Relaxed surfaces of NaScC2O6 (R-3)

Miller indices refer to the conventional cell with roughly a = 4.8 Å, c = 16.4 Å. A slab's termination, or an adsorbate's site, needn't be the most stable one. Unless it was free, the lattice is the bulk crystal's, which may come from another functional.

A (0001) slab (12 C, 6 Na, 36 O and 6 Sc atoms), relaxed in r2SCAN:
60
Lattice="4.8735 0 0 0 8.4412 0 0 0 30.9873" pbc="T T F"
Na 0.012 8.431 7.918
O 4.032 1.822 8.819
O 1.239 2.571 8.846
O 2.058 8.26 8.786
C 4.859 2.817 8.888
O 3.722 6.808 8.91
C 2.459 7.033 8.905
O 4.411 3.998 8.967
O 1.619 6.089 8.955
Sc 2.431 1.468 10.103
Sc 0.011 5.578 10.163
C 4.857 0.006 11.313
O 3.58 0.148 11.302
O 0.743 1.043 11.294
O 0.502 7.275 11.349
O 2.973 3.042 11.363
C 2.453 4.217 11.375
O 1.177 4.347 11.394
O 3.205 5.253 11.394
Na 0.005 2.8 12.822
Na 2.434 7.048 12.803
O 1.664 0.38 14.264
O 3.71 1.25 14.265
C 2.436 1.406 14.274
O 1.933 2.587 14.267
O 4.111 4.596 14.277
O 1.276 5.484 14.276
C 0.001 5.628 14.284
O 4.362 6.805 14.276
Sc 0 0 15.494
Sc 2.437 4.221 15.494
O 0.512 1.636 16.711
C 4.873 2.813 16.703
O 3.598 2.957 16.711
O 0.762 3.846 16.71
O 2.94 5.855 16.72
C 2.437 7.035 16.713
O 1.163 7.191 16.722
O 3.209 8.061 16.724
Na 2.44 1.393 18.184
Na 4.868 5.641 18.165
O 4.372 1.166 19.639
O 1.668 3.188 19.593
O 3.697 4.095 19.593
C 2.421 4.224 19.612
O 1.9 5.399 19.624
O 4.131 7.398 19.693
O 1.293 8.293 19.685
C 0.017 8.436 19.675
Sc 4.862 2.864 20.825
Sc 2.443 6.973 20.884
O 3.254 2.352 22.032
O 0.462 4.443 22.02
C 2.414 1.409 22.082
O 1.152 1.633 22.078
C 0.014 5.624 22.099
O 3.634 5.871 22.141
O 2.815 0.182 22.201
O 0.841 6.619 22.169
Na 4.862 0.01 23.069

A (0001) slab (6 C, 3 Na, 18 O and 3 Sc atoms), relaxed in r2SCAN with the first 10 atoms held:
30
Lattice="4.8735 0 0 -2.4368 4.2206 0 0 0 29.5283" pbc="T T F"
O -0.767 1.784 12.812
O 1.275 2.665 12.812
C 0 2.814 12.82
O -0.508 3.992 12.812
Sc 2.437 1.407 14.035
C 0 0 15.249
O 3.599 0.149 15.257
O 0.767 1.03 15.257
O 2.945 3.042 15.257
Na 0 2.814 16.716
C 0 0 7.457
O -0.502 1.171 7.464
O 1.674 3.2 7.464
O -1.172 4.07 7.464
Sc 0 2.814 8.582
O 2.908 0.213 9.903
C 2.437 1.407 9.883
O 1.168 1.595 9.903
O 3.235 2.412 9.903
Na 0 0 11.161
O 1.7 0.357 18.299
O 3.714 1.294 18.299
C 2.437 1.407 18.292
O 1.896 2.57 18.299
Sc 0 0 19.425
C 0 2.814 20.723
O 0.451 1.613 20.751
O -1.266 3.023 20.751
O 0.814 3.805 20.751
Na 2.437 1.407 21.93

A (01-12) slab (6 C, 3 Na, 18 O and 3 Sc atoms), relaxed in r2SCAN:
30
Lattice="4.8735 0 0 0 6.0558 0 0 0 25.9947" pbc="T T F"
O 1.051 5.258 7.769
O 3.933 0.201 8.108
C 4.685 5.207 8.053
O 4.112 4.094 8.387
Na 4.862 2.093 9.236
Sc 2.486 5.164 9.237
O 1.924 3.317 10.091
O 0.915 0.101 10.319
O 3.678 5.729 10.925
C 0.07 5.642 11.135
C 2.441 2.81 11.161
O 3.716 2.755 11.285
O 1.682 2.341 12.078
O 0.504 5.052 12.191
Na 2.437 0.173 12.997
Sc 0 3.201 12.997
O 4.37 1.349 13.803
O 3.192 4.06 13.917
O 1.158 3.646 14.71
C 2.433 3.591 14.834
C 4.804 0.76 14.86
O 1.195 0.672 15.07
O 3.959 0.245 15.676
O 2.95 3.084 15.904
Sc 2.388 1.237 16.757
Na 0.012 4.308 16.759
O 0.761 2.307 17.608
O 0.941 0.145 17.887
C 0.189 1.194 17.942
O 3.822 1.143 18.226

A (10-17) slab (24 C, 12 Na, 72 O and 12 Sc atoms), relaxed in r2SCAN:
120
Lattice="9.7471 0 0 -2.4368 11.2134 0 0 0 27.0102" pbc="T T F"
O 0.943 8.314 7.622
O 5.854 8.381 7.565
O -1.203 8.864 7.769
Na -2.347 10.83 7.753
O 3.719 8.902 7.924
C 0.048 9.123 8.003
C 4.954 9.167 8.029
O -0.42 4.464 8.446
O 4.401 4.488 8.385
O 0.335 10.226 8.595
O 5.34 10.274 8.593
Sc 7.326 7.402 8.66
Sc 2.477 7.453 8.691
C 0.056 5.532 8.848
C 4.908 5.527 8.813
O 6.214 5.713 8.818
O 1.35 5.748 8.878
O -0.706 6.511 9.302
O 4.19 6.512 9.315
O 0.816 0.918 9.491
Na 2.477 3.748 9.463
Na 7.341 3.733 9.459
O 5.676 0.931 9.577
O 8.505 1.639 9.922
O 3.618 1.676 9.967
C 0.029 1.781 10.04
C 4.894 1.811 10.065
O 1.913 8.303 10.438
O 6.793 8.305 10.394
Sc 0.058 11.189 10.395
Sc 4.85 11.193 10.407
O 5.383 2.847 10.649
O 0.525 2.774 10.667
C 2.458 9.379 10.91
C 7.323 9.386 10.883
O -1.152 9.494 10.91
O 3.732 9.473 10.934
O 6.565 10.308 11.329
O 1.713 10.311 11.36
Na -0.022 7.391 11.514
Na 4.863 7.38 11.512
O 3.191 4.564 11.632
O 8.071 4.555 11.625
O 1.15 5.343 12.037
O 6.034 5.345 12.036
C 2.425 5.469 12.118
C 7.309 5.465 12.115
O 1.945 0.785 12.278
O 6.803 0.796 12.3
Sc 0 3.64 12.501
Sc 4.872 3.647 12.496
O 2.933 6.517 12.661
O 7.821 6.508 12.66
C 2.435 1.813 12.869
C 7.301 1.824 12.883
O 3.708 1.957 12.968
O 8.576 1.96 12.97
O 1.653 2.69 13.391
O 6.528 2.708 13.404
Na 2.435 11.123 13.526
Na 7.312 11.117 13.484
O 0.783 8.337 13.62
O 5.656 8.319 13.606
O -1.271 9.07 14.042
O 3.608 9.067 14.04
C 0.002 9.214 14.141
C 4.883 9.203 14.127
O -0.496 4.51 14.349
O 4.363 4.519 14.35
Sc 2.437 7.387 14.509
Sc 7.312 7.38 14.514
O 0.492 10.242 14.732
O 5.381 10.23 14.71
C 0.011 5.558 14.892
C 4.875 5.562 14.895
O 1.287 5.684 14.973
O 6.15 5.682 14.974
O -0.754 6.463 15.379
O 4.113 6.471 15.385
Na 2.459 3.636 15.497
Na 7.321 3.647 15.498
O 0.724 0.716 15.65
O 5.619 0.719 15.681
O 3.589 1.533 16.1
C -0.022 1.648 16.1
C 4.86 1.641 16.127
O 8.452 1.554 16.076
O 1.911 8.253 16.343
O 6.801 8.18 16.361
O 0.523 2.723 16.572
O 5.391 2.722 16.616
Sc 4.897 11.047 16.604
Sc -0.058 11.051 16.616
C 7.29 9.216 16.945
C 2.408 9.246 16.97
O -1.181 9.351 17.044
O 3.678 9.388 17.088
O 6.508 10.096 17.433
Na -0.04 7.279 17.547
O 1.62 10.109 17.519
Na 4.843 7.294 17.551
O 3.143 4.516 17.709
O 7.994 4.515 17.695
O 1.086 5.279 18.132
O 5.97 5.314 18.193
C 2.38 5.495 18.162
C 7.276 5.499 18.198
Sc -0.041 3.574 18.319
Sc 4.858 3.625 18.35
O 2.102 0.801 18.415
O 6.844 0.753 18.418
O 7.782 6.539 18.625
O 2.857 6.563 18.564
C 2.389 1.904 19.008
C 7.23 1.86 18.981
O 8.465 2.125 19.087
O 3.64 2.162 19.241
Na 4.784 0.197 19.258
O 6.33 2.646 19.445
O 1.493 2.713 19.388

A (10-14) slab (8 C, 4 Na, 24 O and 4 Sc atoms), relaxed in r2SCAN:
40
Lattice="4.8735 0 0 0 7.7733 0 0 0 25.4323" pbc="T T F"
O 4.47 7.392 7.598
O 0.914 3.628 7.718
C 0.064 0.584 8.206
O 3.685 4.187 8.221
O 1.36 0.802 8.27
Na 2.465 6.407 8.284
C 0.08 4.309 8.401
Sc 2.465 2.5 8.537
O 4.176 1.442 8.862
O 0.52 5.144 9.283
O 1.918 2.803 10.465
O 3.212 6.665 10.632
Na 4.847 1.613 11.222
C 2.447 3.697 11.24
Sc 0.012 5.558 11.241
O 1.169 7.304 11.231
O 3.721 3.789 11.3
C 2.445 7.401 11.351
O 1.692 4.454 11.935
O 2.949 0.478 12.168
O 4.361 5.902 13.265
O 0.745 1.927 13.497
O 3.589 2.591 14.133
C 4.866 6.752 14.081
Sc 2.425 0.822 14.191
C 4.863 2.683 14.192
Na 2.464 4.767 14.21
O 1.268 6.849 14.202
O 4.099 7.489 14.8
O 0.518 3.577 14.967
O 1.916 1.236 16.149
O 3.135 4.938 16.57
Sc 4.845 3.88 16.896
C 2.357 2.071 17.032
Na 4.845 7.746 17.149
O 3.626 2.193 17.212
O 1.077 5.578 17.162
C 2.373 5.796 17.226
O 1.523 2.753 17.714
O 2.841 6.761 17.834
